Relaxed point defects in Zr3Y4O12 (P1)

Each is one defect in a periodic cell, named by the atoms that it adds and removes. Nearby atoms may have rearranged, and its site needn't be the most stable one. Unless it was free, the lattice is the bulk crystal's, which may come from another functional.

One O vacancy (O71Y24Zr18), relaxed in HSE06:
113
Lattice="6.3768 7.4991 -6.1642 -8.4404 5.0843 6.2268 11.6497 -1.1899 6.1422" pbc="T T T"
O 6.567 6.778 -4.245
Y 4.174 6.161 -3.746
O 3.106 8.114 -3.433
O 2.26 5.613 -2.554
O 8.616 5.63 -2.566
Y 7.517 7.642 -2.385
O 5.099 7.155 -1.929
O 11.462 7.172 -1.948
Zr 4.316 9.139 -1.881
O 3.437 2.994 -1.125
O 2.378 9.269 -1.093
Zr 8.222 4.552 -0.86
Zr 1.863 4.556 -0.839
Zr 0.846 10.836 -0.811
O 6.08 4.414 -0.577
O 13.675 6.723 -0.356
O 0.966 6.714 -0.309
O 7.321 6.737 -0.328
Zr 5.29 6.309 -0.018
Zr 11.643 6.298 -0.023
O 3.335 5.687 0.24
O 9.687 5.668 0.215
O 16.04 5.682 0.211
O 5.585 1.891 0.44
O 4.566 8.227 0.425
O -0.748 1.868 0.493
O -1.784 8.156 0.524
O 10.922 8.168 0.475
Y 3.379 1.772 0.85
Y 2.353 8.068 0.883
Y 8.711 8.071 0.862
O 1.909 3.516 1.014
O 8.267 3.506 0.99
O 7.232 9.82 1.019
O 0.887 9.803 1.054
Y 12.632 3.449 1.906
Y 6.279 3.455 1.92
O -0.853 5.543 1.949
O 5.504 5.584 1.924
O 11.845 5.563 1.91
Y -0.076 3.434 1.97
Y -1.104 9.738 1.976
Y 5.263 9.708 1.985
Y 3.126 4.964 2.423
Y 9.478 4.96 2.406
Y -3.221 4.943 2.465
Y 2.089 11.242 2.46
O 3.102 0.628 2.711
O -2.185 2.999 2.693
O 4.172 3.029 2.69
O 10.519 3.022 2.666
O 2.069 6.92 2.745
O 8.428 6.924 2.724
O -3.214 9.318 2.745
O 3.143 9.31 2.735
O 9.488 9.326 2.707
O -4.278 6.912 2.767
O -5.141 4.406 3.643
O 1.221 4.415 3.611
O 7.566 4.417 3.604
O 6.535 10.704 3.644
Y 7.495 0.131 3.743
O 6.382 2.03 3.741
O 12.726 2.038 3.732
Y 0.102 6.413 3.792
Y 6.476 6.425 3.783
Y 12.808 6.431 3.763
O -1.004 8.323 3.802
O 5.346 8.309 3.802
O 11.691 8.328 3.758
O -0.022 2.049 3.879
Zr 4.311 1.644 4.247
Zr 10.659 1.654 4.238
O 10.386 5.971 4.247
O -2.306 5.986 4.278
O 4.037 5.956 4.263
Zr -3.08 7.94 4.309
Zr 3.274 7.924 4.302
Zr 9.629 7.946 4.267
O 8.737 1.781 5.037
O 2.408 1.767 5.053
O 1.345 8.048 5.09
O 7.714 8.079 5.072
Zr 7.172 3.349 5.321
Zr 0.854 3.386 5.349
Zr 6.135 9.648 5.361
O 5.027 3.201 5.594
O 11.369 3.206 5.571
O 3.99 9.491 5.63
O 10.352 9.494 5.617
O 6.273 5.528 5.848
O -0.104 5.438 5.855
O -6.443 5.522 5.877
Zr -2.131 5.094 6.19
Zr 4.249 5.097 6.18
Zr 10.583 5.095 6.158
Zr 9.56 11.393 6.192
O -4.084 4.47 6.446
O 8.63 4.468 6.406
O 2.286 4.515 6.461
O 3.512 6.979 6.652
Y 8.686 0.565 7.013
Y 7.657 6.862 7.049
Y 1.305 6.836 7.059
O 7.214 2.313 7.173
O 6.182 8.604 7.206
Y 5.229 2.241 8.103
O -1.885 4.326 8.079
O 4.458 4.362 8.11
Y 2.069 3.76 8.618
O 1.006 5.715 8.925
Y 5.413 5.231 9.958
O 2.977 4.771 10.442
